Relaxed point defects in RbKSn2O3 (R-3m)

Each is one defect in a periodic cell, named by the atoms that it adds and removes. Nearby atoms may have rearranged, and its site needn't be the most stable one. Unless it was free, the lattice is the bulk crystal's, which may come from another functional.

O in place of one K atom (K7O25Rb8Sn16, charge -2, atomic moments summing to 0.7 μB), loosely relaxed in r2SCAN+rVV10:
56
Lattice="-6.0498 3.4928 9.5908 -6.0498 -3.4928 -9.5908 0 -6.9857 9.5908" pbc="T T T"
Sn -6.056 -3.448 -5.923
Rb -6.07 -6.891 -4.754
Rb -9.06 -1.752 -4.765
Sn -6.077 -6.871 -1.105
Sn -8.966 -1.779 -1.053
Sn -3.062 -1.738 -1.074
Rb -8.982 -5.207 -0.052
Rb -3.036 -5.223 -0.04
O -10.537 -2.588 0.019
O -7.464 -7.855 0.079
O -4.48 -7.807 0.126
O -6.005 -5.244 0.132
O -4.41 -2.554 0.229
O -7.556 -2.48 0.234
Sn -6.007 -3.47 1.122
K -5.981 -6.957 2.324
K -9.065 -1.715 2.394
K -3.025 -1.672 2.453
Sn -3.033 -5.186 3.711
Sn -6.103 0.06 3.737
Sn -8.98 -5.215 3.752
O -6.07 -8.588 4.552
O -10.481 -0.801 4.568
O -4.527 -0.808 4.641
O -3.068 -3.412 4.7
O -1.546 -0.838 4.658
Rb -3.042 -8.683 4.803
O -1.534 -6.082 4.796
O -4.561 -6.019 4.798
O -9.074 -3.43 4.75
Rb -6.021 -3.407 4.866
O -7.523 -0.818 4.943
O -7.633 -6.038 5.056
Sn -9.158 -1.677 5.84
Sn -6.019 -7.015 5.859
Sn -2.923 -1.718 5.886
K -9.113 -5.126 7.23
K -2.948 -5.105 7.188
O -1.575 -2.721 7.188
K -5.938 0.021 7.153
Sn -5.982 -3.425 8.549
O -9.049 -6.917 9.432
O -7.465 0.86 9.351
Rb -12.037 -6.915 9.511
Rb -5.996 -6.969 9.577
O -2.934 -6.952 9.561
O -4.491 -4.359 9.581
O -7.509 -4.335 9.554
O -5.987 -1.746 9.725
Sn -9.002 -5.251 10.64
Sn -6.065 0.09 10.628
Sn -2.968 -5.219 10.658
K -6.031 -3.458 11.984
O -4.574 -2.561 14.23
O -6.043 -5.186 14.433
Sn -6.02 -3.397 15.417

O in place of one Sn atom (K8O25Rb8Sn15, charge -2), loosely relaxed in r2SCAN+rVV10:
56
Lattice="-6.0498 3.4928 9.5908 -6.0498 -3.4928 -9.5908 0 -6.9857 9.5908" pbc="T T T"
Rb -6.039 -3.389 -8.651
Rb -8.8 -2.026 -4.923
Rb -3.299 -2.021 -4.908
Rb -6.053 -6.803 -4.831
O -6.057 -1.838 -4.626
K -6.048 -3.648 -2.737
Sn -6.011 -7.076 -1.078
Sn -2.865 -1.76 -0.972
Sn -9.212 -1.731 -1.037
O -6.033 -5.209 -0.21
O -7.54 -2.573 -0.205
O -7.573 -7.797 0.04
Rb -9.05 -5.213 -0.049
Rb -3.041 -5.21 -0.019
O -4.501 -2.557 -0.018
O -4.55 -7.816 0.153
O -10.545 -2.546 0.307
O -1.512 -2.49 0.399
Sn -6.08 -3.467 0.893
K -6.062 -6.72 2.313
K -9.171 -1.713 2.588
K -2.954 -1.707 2.601
O -6.063 -8.974 3.49
Sn -9.115 -5.391 3.701
Sn -2.956 -5.39 3.706
Sn -6.053 -0.021 3.66
O -8.993 -3.615 4.648
Rb -6.061 -3.568 4.629
O -3.155 -3.605 4.627
O -4.565 -6.181 4.688
O -7.507 -0.952 4.719
O -4.593 -0.916 4.739
O -7.56 -6.171 4.771
O -1.526 -6.114 4.961
O -10.418 -1.087 5.048
O -1.693 -1.113 5.104
Sn -6.038 -6.96 5.841
Sn -3.237 -1.963 5.92
Sn -8.902 -1.949 5.905
K -6.055 0.002 7.023
K -9.098 -5.307 7.147
K -2.999 -5.289 7.173
Sn -6.049 -3.502 8.388
O -6.079 -1.615 9.215
Rb -6.042 -6.985 9.517
O -9.072 -6.934 9.546
O -3.019 -6.911 9.505
O -7.569 -4.263 9.542
O -4.56 -4.258 9.59
Sn -3.078 -5.191 10.634
Sn -8.993 -5.204 10.657
Sn -6.029 -0.164 10.667
K -6.04 -3.573 12.045
O -6.091 -5.251 14.312
O -4.551 -2.666 14.455
Sn -6.049 -3.583 15.506

O in place of one Sn atom (K8O25Rb8Sn15, charge -1, atomic moments summing to 0.7 μB), loosely relaxed in r2SCAN+rVV10:
56
Lattice="-6.0498 3.4928 9.5908 -6.0498 -3.4928 -9.5908 0 -6.9857 9.5908" pbc="T T T"
Rb -6.04 -3.397 -8.705
Rb -8.822 -2.019 -4.901
Rb -3.269 -2.011 -4.889
Rb -6.053 -6.796 -4.821
O -6.049 -1.848 -4.607
K -6.041 -3.634 -2.685
Sn -6.017 -7.073 -1.066
Sn -2.873 -1.753 -0.971
Sn -9.22 -1.724 -1.024
O -6.033 -5.21 -0.201
O -7.54 -2.57 -0.219
Rb -9.042 -5.205 -0.059
Rb -3.044 -5.209 -0.023
O -4.497 -2.56 -0.015
O -7.572 -7.798 0.054
O -4.549 -7.817 0.155
O -10.541 -2.551 0.322
O -1.506 -2.488 0.379
Sn -6.084 -3.461 0.888
K -6.054 -6.724 2.303
K -9.175 -1.717 2.582
K -2.952 -1.707 2.578
O -6.063 -8.97 3.524
Sn -9.128 -5.389 3.697
Sn -2.951 -5.398 3.708
Sn -6.058 -0.014 3.664
Rb -6.071 -3.579 4.599
O -3.157 -3.607 4.612
O -7.559 -6.178 4.742
O -4.557 -6.193 4.681
O -8.998 -3.618 4.655
O -7.508 -0.955 4.712
O -4.597 -0.925 4.726
O -1.527 -6.117 4.96
O -10.414 -1.083 5.1
O -1.708 -1.106 5.187
Sn -6.043 -6.934 5.83
Sn -8.878 -1.962 5.9
Sn -3.276 -1.99 5.901
K -6.059 0.02 7.035
K -9.112 -5.323 7.145
K -2.982 -5.309 7.18
Sn -6.038 -3.478 8.382
O -6.072 -1.609 9.208
Rb -6.041 -6.992 9.514
O -3.019 -6.908 9.508
O -7.558 -4.274 9.498
O -9.078 -6.932 9.569
O -4.561 -4.255 9.567
Sn -8.982 -5.189 10.64
Sn -3.086 -5.188 10.627
Sn -6.034 -0.163 10.666
K -6.03 -3.572 12.033
O -6.087 -5.254 14.313
O -4.548 -2.673 14.458
Sn -6.047 -3.584 15.499

Rb in place of one O atom (K8O23Rb9Sn16, charge +1, atomic moments summing to 1.2 μB), loosely relaxed in r2SCAN+rVV10:
56
Lattice="-6.0498 3.4928 9.5908 -6.0498 -3.4928 -9.5908 0 -6.9857 9.5908" pbc="T T T"
Sn -6.053 -3.525 -5.86
O -7.558 -4.38 -4.753
O -6.041 -1.769 -4.809
Rb -3.027 -1.773 -4.704
K -5.937 -3.564 -2.466
Sn -9.048 -2.528 -1.567
Sn -3.032 -1.748 -1.054
Sn -5.974 -7.019 -1.005
O -10.578 -2.516 -0.155
Rb -3.039 -5.021 -0.082
O -7.615 -2.487 -0.061
O -6.057 -5.229 -0.001
O -4.572 -2.595 0.005
O -1.514 -2.597 0.033
Rb -9.126 -0.04 0.245
Sn -6.128 -3.452 1.029
K -6.182 -6.939 2.459
K -3.032 -1.776 2.467
K -9.056 -2.04 2.625
Sn -3.035 -5.173 3.663
Sn -6.033 -0.032 3.741
Sn -9.071 -5.276 3.77
O -4.542 -6.117 4.701
O -7.569 -6.138 4.831
Rb -6.01 -3.513 4.82
O -3.027 -3.497 4.845
Rb -0.041 -3.51 4.801
O -10.582 -0.923 4.779
O -7.563 -0.927 4.78
O -6.065 1.723 4.798
O -9.076 -3.532 4.862
O -4.544 -0.878 4.872
Sn -6.01 -7 5.837
Sn -3.02 -1.763 5.93
Sn -9.077 -1.747 5.88
K -3.04 -5.202 7.126
K -9.087 -5.116 7.083
K -6.162 -0.047 7.135
Sn -6.153 -3.522 8.577
Rb -5.9 -6.981 9.572
O -3.047 -6.974 9.575
Rb -0.211 -6.976 9.558
O -4.564 -4.364 9.552
O -1.518 -4.363 9.569
O -6.081 -1.75 9.613
O -10.584 -4.499 9.733
O -7.603 -4.502 9.71
Rb -3.04 -1.905 9.658
Sn -3.051 -5.222 10.629
Sn -5.982 0.045 10.605
Sn -9.081 -4.321 11.162
K -5.933 -3.458 12.049
Rb -3.025 -5.25 14.272
O -7.566 -2.631 14.262
O -4.549 -2.632 14.403
Sn -6.107 -3.494 15.42

Rb in place of one O atom (K8O23Rb9Sn16, charge +3), loosely relaxed in r2SCAN+rVV10:
56
Lattice="-6.0498 3.4928 9.5908 -6.0498 -3.4928 -9.5908 0 -6.9857 9.5908" pbc="T T T"
Sn -6.013 -3.502 -5.884
O -7.542 -4.366 -4.808
O -6.043 -1.765 -4.805
Rb -3.021 -1.793 -4.632
K -5.867 -3.558 -2.485
Sn -9.053 -2.667 -1.65
Sn -3.037 -1.74 -1.063
Sn -5.978 -7.013 -0.982
O -7.633 -2.592 -0.212
Rb -3.039 -5.006 -0.114
O -6.057 -5.233 0.01
O -4.568 -2.596 0.015
O -1.522 -2.598 0.028
Rb -9.103 -0.046 0.125
O -4.512 -7.898 0.254
Sn -6.138 -3.451 1.004
K -3.036 -1.762 2.395
K -6.255 -6.935 2.489
K -9.055 -2.061 2.631
Sn -6.063 -0.007 3.712
Sn -9.081 -5.277 3.786
Sn -3.033 -5.27 3.777
O -7.574 -0.924 4.741
O -4.562 -6.138 4.771
Rb -6.04 -3.513 4.82
O -3.028 -3.502 4.823
Rb -0.01 -3.509 4.798
O -10.573 -0.924 4.758
O -4.553 -0.87 4.808
O -6.062 1.73 4.795
O -10.575 -6.12 4.886
O -7.582 -6.122 4.864
O -9.075 -3.525 4.853
Sn -3.017 -1.707 5.813
Sn -6.061 -7.02 5.878
Sn -9.071 -1.743 5.863
K -9.083 -5.029 7.062
K -6.237 -0.055 7.103
K -3.036 -5.216 7.193
Sn -6.15 -3.52 8.616
O -4.527 0.908 9.267
Rb -5.881 -6.979 9.576
O -3.048 -6.975 9.575
Rb -0.23 -6.968 9.577
O -4.563 -4.367 9.569
O -1.521 -4.366 9.57
O -6.075 -1.745 9.624
Rb -3.044 -1.947 9.739
O -7.62 -4.403 9.855
Sn -3.048 -5.235 10.642
Sn -5.971 0.063 10.566
Sn -9.098 -4.272 11.23
K -5.868 -3.439 12.087
Rb -3.028 -5.226 14.199
O -7.546 -2.642 14.346
Sn -6.065 -3.521 15.473

Rb in place of one O atom (K8O23Rb9Sn16, charge +2, atomic moments summing to 0.5 μB), loosely relaxed in r2SCAN+rVV10:
56
Lattice="-6.0498 3.4928 9.5908 -6.0498 -3.4928 -9.5908 0 -6.9857 9.5908" pbc="T T T"
Sn -6.003 -3.552 -5.938
O -6.017 -1.827 -4.837
K -5.965 -3.567 -2.515
Sn -9.056 -2.355 -1.438
Sn -3.018 -1.696 -1.091
Sn -5.984 -6.968 -1.001
Rb -3.042 -4.973 -0.218
O -6.111 -5.136 -0.123
O -7.549 -7.819 0.009
O -4.579 -2.537 -0.05
O -1.53 -2.539 0.05
O -10.566 -2.44 -0.02
O -7.635 -2.413 0.071
O -4.492 -7.742 0.255
Rb -9.072 -0.039 0.772
Sn -6.086 -3.427 1.01
K -3.034 -1.715 2.366
K -6.289 -6.96 2.459
K -9.08 -2.35 2.626
Sn -3.027 -5.288 3.665
Sn -6.031 -0.086 3.691
Sn -9.071 -5.361 3.831
O -3.062 -3.51 4.588
O -7.594 -1.002 4.648
O -4.562 -6.154 4.659
O -10.585 -1.008 4.718
O -1.524 -0.901 4.66
O -6.107 1.682 4.728
Rb -3.026 1.667 4.718
Rb -6.032 -3.566 4.838
O -7.575 -6.224 4.882
O -9.079 -3.63 4.945
O -4.575 -0.905 4.88
Rb -9.068 1.631 4.921
Sn -5.988 -7.076 5.83
Sn -9.065 -1.787 5.84
Sn -2.98 -1.803 5.787
K -3.035 -5.195 7.136
K -6.127 -0.053 7.113
K -9.112 -5.216 7.161
Sn -6.184 -3.5 8.627
Rb -5.909 -6.942 9.499
O -3.034 -6.915 9.515
Rb -0.15 -6.936 9.496
O -4.547 -4.315 9.534
O -6.044 -1.65 9.469
Rb -3.045 -1.848 9.624
O -7.587 -4.282 9.987
Sn -3.049 -5.203 10.622
Sn -6.023 0.059 10.604
Sn -9.131 -4.146 11.294
K -5.846 -3.473 12.064
O -7.554 -2.64 14.281
Rb -6.069 -0.064 14.395
O -4.543 -2.711 14.46
Sn -6.119 -3.58 15.421

Rb in place of one Sn atom (K8O24Rb9Sn15, charge -1), relaxed in r2SCAN+rVV10:
56
Lattice="-6.0498 3.4928 9.5908 -6.0498 -3.4928 -9.5908 0 -6.9857 9.5908" pbc="T T T"
Rb -6.07 -3.477 -6.455
Rb -6.049 -6.851 -4.761
Rb -8.962 -1.807 -4.763
Rb -3.138 -1.807 -4.759
K -6.044 -3.493 -2.801
Sn -6.037 -6.996 -1.028
Sn -3.012 -1.759 -1.019
Sn -9.072 -1.748 -1.043
O -7.547 -7.874 0.045
O -6.048 -5.253 0.024
Rb -9.066 -5.24 -0.001
Rb -3.03 -5.237 0.006
O -10.595 -2.599 0.039
O -7.571 -2.618 0.013
Rb -6.044 -0.009 0.004
O -2.994 -0.002 0.039
O -4.561 -7.885 0.08
O -4.519 -2.611 0.054
O -1.504 -2.586 0.093
O -9.101 -0.01 0.051
Sn -6.059 -3.493 1.053
K -6.04 -6.882 2.503
K -8.988 -1.791 2.49
K -3.104 -1.797 2.506
Sn -9.088 -5.249 3.716
Sn -3.01 -5.245 3.721
Sn -6.041 0.025 3.718
O -7.573 -6.051 4.78
O -4.524 -6.046 4.795
O -9.028 -3.531 4.78
Rb -6.05 -3.486 4.823
O -3.061 -3.527 4.786
O -10.433 -0.959 4.832
O -7.504 -0.886 4.774
O -4.593 -0.885 4.79
O -6.042 -8.547 4.872
O -1.663 -0.964 4.876
Sn -6.057 -6.883 5.902
Sn -9 -1.783 5.88
Sn -3.111 -1.787 5.903
K -9.047 -5.221 7.165
K -3.055 -5.224 7.166
K -6.054 -0.034 7.164
Sn -6.053 -3.493 8.547
O -7.566 -4.364 9.634
O -4.535 -4.368 9.621
O -6.061 -1.748 9.634
Sn -9.065 -5.243 10.697
Sn -3.031 -5.235 10.686
Sn -6.039 -0.011 10.697
K -6.048 -3.491 12.026
O -6.047 -5.232 14.403
O -7.554 -2.617 14.382
O -4.54 -2.62 14.393
Sn -6.055 -3.483 15.44
Rb -6.046 -3.497 18.976

K in place of one O atom (K9O23Rb8Sn16, charge +1, atomic moments summing to 1.1 μB), loosely relaxed in r2SCAN+rVV10:
56
Lattice="-6.0498 3.4928 9.5908 -6.0498 -3.4928 -9.5908 0 -6.9857 9.5908" pbc="T T T"
Sn -5.993 -3.561 -5.904
O -5.98 -1.84 -4.795
K -5.928 -3.638 -2.503
Sn -8.914 -2.171 -1.425
Sn -3.116 -1.693 -1.119
Sn -5.95 -7.019 -0.971
O -4.701 -2.543 -0.154
Rb -3.029 -4.944 -0.095
Rb -9.07 -5.284 0.06
O -6.049 -5.234 0.053
O -1.619 -2.497 0.082
O -7.759 -2.496 0.266
K -9.762 -0.28 0.901
Sn -6.068 -3.437 1.072
K -3.036 -1.731 2.434
K -6.117 -6.994 2.468
K -8.83 -2.236 2.77
Sn -3.035 -5.174 3.666
Sn -6.007 -0.071 3.726
Sn -9.008 -5.318 3.855
O -4.487 -6.182 4.725
O -10.528 -1.013 4.708
O -1.475 -0.951 4.7
Rb -2.991 1.686 4.702
O -10.545 -6.203 4.837
Rb -5.965 -3.558 4.838
O -7.519 -0.976 4.799
O -4.502 -0.914 4.835
Rb -9.03 1.694 4.783
O -6.031 1.686 4.777
O -7.517 -6.236 4.863
O -9.002 -3.611 5.024
O -2.976 -3.557 4.955
Sn -5.948 -7.075 5.866
Sn -9.049 -1.761 5.924
Sn -2.959 -1.743 5.903
K -3.086 -5.188 7.146
K -6.089 0 7.09
K -9.07 -5.278 7.218
Sn -6.038 -3.375 8.496
O -4.646 1.088 9.215
Rb -0.371 -6.917 9.339
O -7.65 -4.298 9.375
O -3.198 -6.904 9.485
O -1.575 -4.323 9.503
Rb -6.159 -6.885 9.586
O -6.1 -1.638 9.588
O -4.621 -4.271 9.672
O -10.641 -4.625 9.807
Sn -5.991 0.173 10.528
Sn -3.079 -5.198 10.62
Sn -8.925 -4.368 10.974
K -5.869 -3.374 12.007
O -7.495 -2.659 14.105
Rb -6.036 -0.06 14.385
Sn -6.124 -3.514 15.361

K in place of one O atom (K9O23Rb8Sn16, charge +3), loosely relaxed in r2SCAN+rVV10:
56
Lattice="-6.0498 3.4928 9.5908 -6.0498 -3.4928 -9.5908 0 -6.9857 9.5908" pbc="T T T"
Sn -6.001 -3.513 -5.882
O -7.539 -4.369 -4.813
O -6.039 -1.771 -4.812
Rb -3.017 -1.8 -4.641
K -5.867 -3.56 -2.485
Sn -9.038 -2.6 -1.623
Sn -3.044 -1.736 -1.063
Sn -5.979 -7.014 -0.99
O -7.65 -2.523 -0.155
Rb -3.036 -5.001 -0.11
O -6.06 -5.228 0.007
O -4.576 -2.591 0.014
O -1.528 -2.591 0.036
O -4.515 -7.957 0.227
K -9.148 -0.079 0.165
Sn -6.136 -3.445 1.013
K -3.039 -1.754 2.395
K -6.248 -6.943 2.487
K -9.048 -2.052 2.639
Sn -6.065 -0.017 3.716
Sn -9.079 -5.278 3.793
Sn -3.036 -5.275 3.769
O -4.559 -6.148 4.768
Rb -6.039 -3.52 4.823
O -3.029 -3.508 4.82
O -10.57 -0.933 4.775
O -7.573 -0.93 4.755
O -4.55 -0.87 4.812
O -6.06 1.726 4.788
O -10.574 -6.129 4.886
O -7.579 -6.132 4.861
O -9.07 -3.532 4.87
Sn -3.013 -1.711 5.811
Sn -6.058 -7.029 5.876
Sn -9.068 -1.752 5.882
K -9.078 -5.06 7.081
K -6.233 -0.045 7.103
K -3.038 -5.219 7.188
Sn -6.151 -3.51 8.604
O -4.527 0.996 9.276
Rb -5.918 -6.969 9.575
O -3.058 -6.969 9.567
Rb -0.217 -6.959 9.569
O -4.567 -4.357 9.56
O -1.526 -4.358 9.561
O -6.064 -1.728 9.612
Rb -3.044 -1.937 9.74
O -7.629 -4.439 9.816
Sn -3.054 -5.23 10.632
Sn -5.964 0.084 10.56
Sn -9.096 -4.334 11.2
K -5.873 -3.436 12.083
Rb -3.025 -5.233 14.206
O -7.543 -2.646 14.33
Rb -6.057 -0.024 14.388
Sn -6.07 -3.523 15.466

K in place of one O atom (K9O23Rb8Sn16, charge -1), loosely relaxed in r2SCAN+rVV10:
56
Lattice="-6.0498 3.4928 9.5908 -6.0498 -3.4928 -9.5908 0 -6.9857 9.5908" pbc="T T T"
Sn -6.025 -3.557 -5.874
O -6.029 -1.782 -4.844
K -5.988 -3.61 -2.452
Sn -9.004 -2.377 -1.558
Sn -3.071 -1.752 -1.076
Sn -5.938 -7.047 -0.969
Rb -3.037 -5.038 -0.071
O -4.639 -2.578 -0.059
O -10.62 -2.443 -0.139
O -6.062 -5.235 0.019
O -1.548 -2.572 0.053
O -7.677 -2.451 0.118
K -9.374 -0.099 0.328
Sn -6.122 -3.444 1.066
K -6.089 -6.965 2.451
K -3.045 -1.771 2.5
K -8.999 -1.977 2.642
Sn -3.063 -5.172 3.582
Sn -9.032 -5.266 3.75
Sn -6.002 -0.056 3.773
O -4.516 -6.132 4.725
Rb -3.009 1.716 4.734
O -7.533 -6.142 4.812
Rb -5.971 -3.518 4.815
O -2.998 -3.517 4.834
Rb -0.038 -3.52 4.811
O -10.589 -0.953 4.832
O -7.537 -0.936 4.836
O -1.509 -0.899 4.786
Rb -9.063 1.727 4.831
O -6.041 1.717 4.816
O -9.05 -3.539 4.873
O -4.536 -0.905 4.961
Sn -5.99 -7.028 5.843
Sn -9.058 -1.768 5.924
Sn -2.966 -1.793 5.991
K -9.047 -5.22 7.111
K -3.059 -5.188 7.087
K -6.085 0 7.16
Sn -6.117 -3.464 8.522
O -3.109 -6.963 9.538
Rb -0.258 -6.978 9.488
O -7.655 -4.454 9.477
O -1.536 -4.365 9.549
Rb -6.069 -6.948 9.596
O -4.606 -4.351 9.601
Rb -3.027 -1.84 9.624
O -6.089 -1.726 9.629
O -10.616 -4.585 9.812
Sn -3.07 -5.224 10.622
Sn -5.985 0.08 10.616
Sn -8.945 -4.418 11.15
K -5.937 -3.443 12.014
O -7.537 -2.624 14.154
O -4.539 -2.634 14.337
Sn -6.109 -3.463 15.375

K in place of one O atom (K9O23Rb8Sn16, charge +2, atomic moments summing to 0.5 μB), relaxed in r2SCAN+rVV10:
56
Lattice="-6.0498 3.4928 9.5908 -6.0498 -3.4928 -9.5908 0 -6.9857 9.5908" pbc="T T T"
Sn -5.948 -3.565 -5.925
O -5.987 -1.855 -4.803
K -5.931 -3.628 -2.509
Sn -8.941 -2.24 -1.452
Sn -3.099 -1.676 -1.108
Sn -5.98 -6.985 -0.972
Rb -3.039 -4.94 -0.149
O -4.68 -2.529 -0.128
O -6.082 -5.19 -0.004
O -1.608 -2.497 0.083
O -7.751 -2.463 0.226
O -4.563 -7.941 0.296
K -9.589 -0.233 0.87
Sn -6.084 -3.422 1.047
K -3.056 -1.711 2.372
K -6.232 -6.99 2.471
K -8.882 -2.286 2.752
Sn -3.024 -5.336 3.658
Sn -6.025 -0.082 3.728
Sn -9.018 -5.336 3.868
O -1.475 -0.955 4.612
O -4.499 -6.212 4.725
O -3.005 -3.585 4.675
O -10.53 -1.026 4.733
Rb -2.991 1.665 4.691
Rb -5.985 -3.577 4.839
O -7.529 -0.999 4.787
O -4.513 -0.929 4.818
O -6.031 1.671 4.781
O -10.542 -6.213 4.872
O -7.523 -6.239 4.885
Rb -9.028 1.645 4.88
O -9.012 -3.63 5.023
Sn -2.94 -1.808 5.767
Sn -5.966 -7.103 5.87
Sn -9.045 -1.79 5.922
K -3.075 -5.18 7.13
K -6.086 -0.001 7.104
K -9.053 -5.222 7.236
Sn -6.093 -3.387 8.542
O -4.622 1.13 9.275
Rb -0.326 -6.899 9.4
O -3.176 -6.89 9.482
O -1.571 -4.313 9.521
O -6.071 -1.61 9.54
Rb -6.103 -6.897 9.568
O -4.618 -4.266 9.634
O -7.677 -4.189 9.637
Rb -3.031 -1.788 9.639
Sn -5.992 0.176 10.535
Sn -3.089 -5.192 10.611
Sn -9.016 -4.269 11.127
K -5.829 -3.386 12.023
O -7.479 -2.687 14.15
Rb -6.023 -0.076 14.367
Sn -6.097 -3.55 15.4

K in place of one Sn atom (K9O24Rb8Sn15, charge -1), loosely relaxed in r2SCAN+rVV10:
56
Lattice="-6.0498 3.4928 9.5908 -6.0498 -3.4928 -9.5908 0 -6.9857 9.5908" pbc="T T T"
K -6.058 -3.483 -6.333
Rb -6.046 -6.86 -4.774
Rb -8.971 -1.807 -4.78
Rb -3.133 -1.803 -4.773
K -6.043 -3.492 -2.811
Sn -9.072 -1.746 -1.052
Sn -6.038 -6.997 -1.043
Sn -3.013 -1.754 -1.036
O -7.543 -7.873 0.04
Rb -9.062 -5.238 -0.005
O -6.048 -5.247 -0.001
Rb -3.032 -5.236 -0.002
O -10.592 -2.598 0.034
O -7.565 -2.619 -0.008
O -4.525 -2.614 0.024
O -9.098 -0.01 0.045
Rb -6.04 -0.012 -0.001
O -2.996 -0.004 0.033
O -4.561 -7.878 0.067
O -1.509 -2.588 0.076
Sn -6.057 -3.493 1.041
K -6.042 -6.883 2.495
K -8.988 -1.791 2.481
K -3.105 -1.793 2.495
Sn -9.092 -5.251 3.716
Sn -3.006 -5.25 3.721
Sn -6.042 0.027 3.715
O -6.044 -8.545 4.825
O -10.59 -6.114 4.813
O -7.576 -6.049 4.786
O -4.525 -6.044 4.798
O -9.029 -3.529 4.779
Rb -6.05 -3.488 4.812
O -3.063 -3.527 4.782
O -10.431 -0.959 4.804
O -1.666 -0.963 4.828
O -7.506 -0.887 4.773
O -4.6 -0.889 4.794
O -6.049 1.753 4.818
Sn -6.057 -6.898 5.893
Sn -9.007 -1.78 5.88
Sn -3.1 -1.781 5.892
K -9.05 -5.219 7.162
K -3.053 -5.225 7.162
K -6.055 -0.033 7.161
Sn -6.052 -3.493 8.564
O -7.569 -4.367 9.64
O -4.528 -4.37 9.625
O -6.058 -1.743 9.64
Sn -9.077 -5.245 10.695
Sn -3.02 -5.241 10.685
Sn -6.042 0.004 10.692
K -6.048 -3.491 12.036
O -7.555 -2.62 14.396
Sn -6.054 -3.486 15.457
Rb -6.047 -3.495 19.091

Sn in place of one O atom (K8O23Rb8Sn17, charge +2), loosely relaxed in r2SCAN+rVV10:
56
Lattice="-6.0498 3.4928 9.5908 -6.0498 -3.4928 -9.5908 0 -6.9857 9.5908" pbc="T T T"
Sn -6.015 -3.411 -5.906
O -4.564 -4.319 -4.786
Rb -3.028 -1.736 -4.544
K -5.946 -3.531 -2.473
Sn -9.025 -2.199 -1.404
Sn -5.964 -7.108 -1.038
Sn -2.991 -1.815 -1.02
O -7.563 -2.699 -0.098
O -4.539 -2.726 -0.029
Rb -5.848 -0.168 0.005
Rb -0.13 -0.136 -0.022
O -5.965 -5.404 0.08
O -3.007 -0.095 0.1
Sn -6.065 -3.579 1.041
K -9.053 -1.89 2.427
K -3.014 -1.785 2.44
K -6.304 -6.909 2.496
Sn -9.084 -5.22 3.629
Sn -6.031 0.047 3.713
Sn -3.075 -5.11 3.791
O -9.094 -3.439 4.64
O -1.528 -0.844 4.643
O -7.578 -0.827 4.723
O -6.063 -8.678 4.805
O -7.586 -6.042 4.765
Rb -6.038 -3.437 4.829
Rb -0.027 -3.435 4.751
O -4.566 -0.882 4.808
O -4.544 -6.053 4.857
O -2.987 -3.468 5.051
Sn -9.074 -1.721 5.775
Sn -6.097 -6.931 5.873
Sn -2.98 -1.594 5.864
K -9.14 -4.998 6.814
K -6.128 -0.053 7.111
K -3.028 -5.279 7.186
Sn -6.175 -3.641 8.607
O -4.537 0.808 9.378
O -4.542 -4.468 9.481
O -1.466 -4.471 9.547
Rb -9.053 -1.659 9.468
O -10.406 -4.625 9.639
O -6.096 -1.887 9.639
Rb -3.019 -1.923 9.552
O -7.547 0.781 9.632
Sn -9.002 -6.337 9.705
O -7.67 -4.591 9.898
Sn -3.029 -5.271 10.636
Sn -5.972 -0.067 10.609
Sn -9.214 -4.35 11.435
K -5.886 -3.48 12.051
O -7.566 -2.644 14.21
Rb -3.036 -5.181 14.271
O -4.549 -2.564 14.329
O -6.034 -5.216 14.42
Sn -6.085 -3.42 15.396

Sn in place of one O atom (K8O23Rb8Sn17, charge -2), loosely relaxed in r2SCAN+rVV10:
56
Lattice="-6.0498 3.4928 9.5908 -6.0498 -3.4928 -9.5908 0 -6.9857 9.5908" pbc="T T T"
Sn -6.045 -3.625 -5.959
O -5.97 -1.884 -4.787
K -6.097 -3.477 -2.507
Sn -6.16 -6.684 -1.087
Sn -3.019 -1.58 -1.127
Sn -9.036 -1.62 -0.922
O -7.541 -2.882 -0.246
Rb -6.09 -10.27 -0.087
Rb -3.006 -4.886 -0.123
O -4.564 -2.473 -0.118
O -1.506 -2.466 -0.069
O -7.585 -7.733 0.017
Rb -9.093 -5.195 0.048
O -5.902 -5.22 0.337
Sn -6.039 -3.312 1.05
Sn -9.072 0.082 1.467
K -6.057 -7.063 2.407
K -3.023 -1.655 2.419
K -8.987 -2.572 2.699
Sn -6.083 -0.161 3.621
Sn -3.045 -5.139 3.684
Sn -9.101 -5.452 3.872
O -4.545 -6.194 4.622
Rb -9.088 1.643 4.565
O -6.161 1.609 4.745
O -7.555 -6.324 4.826
Rb -0.051 -3.578 4.838
O -10.647 -1.103 4.756
O -7.518 -1.123 4.773
O -4.546 -0.989 4.818
O -1.508 -1.025 4.794
Rb -3.047 1.583 4.836
Rb -6.017 -3.582 4.864
O -9.092 -3.729 5.058
O -3.049 -3.615 5.114
Sn -5.944 -7.1 5.817
Sn -9.1 -1.811 5.886
Sn -3.024 -1.752 5.972
K -6.044 0.008 7.049
K -9.095 -5.389 7.229
K -3.04 -5.194 7.237
Sn -5.95 -3.185 8.53
O -10.626 -4.26 9.102
O -7.617 -4.159 9.053
O -4.582 0.676 9.222
Rb -6.008 -6.793 9.49
O -3.031 -6.844 9.571
O -4.592 -4.276 9.661
O -6.147 -1.697 9.942
Sn -9.093 -4.308 10.563
Sn -6.001 0.234 10.613
Sn -3.035 -5.126 10.699
K -6.071 -3.558 12.002
O -7.573 -2.681 14.205
O -4.563 -2.838 14.469
Sn -6.208 -3.63 15.394
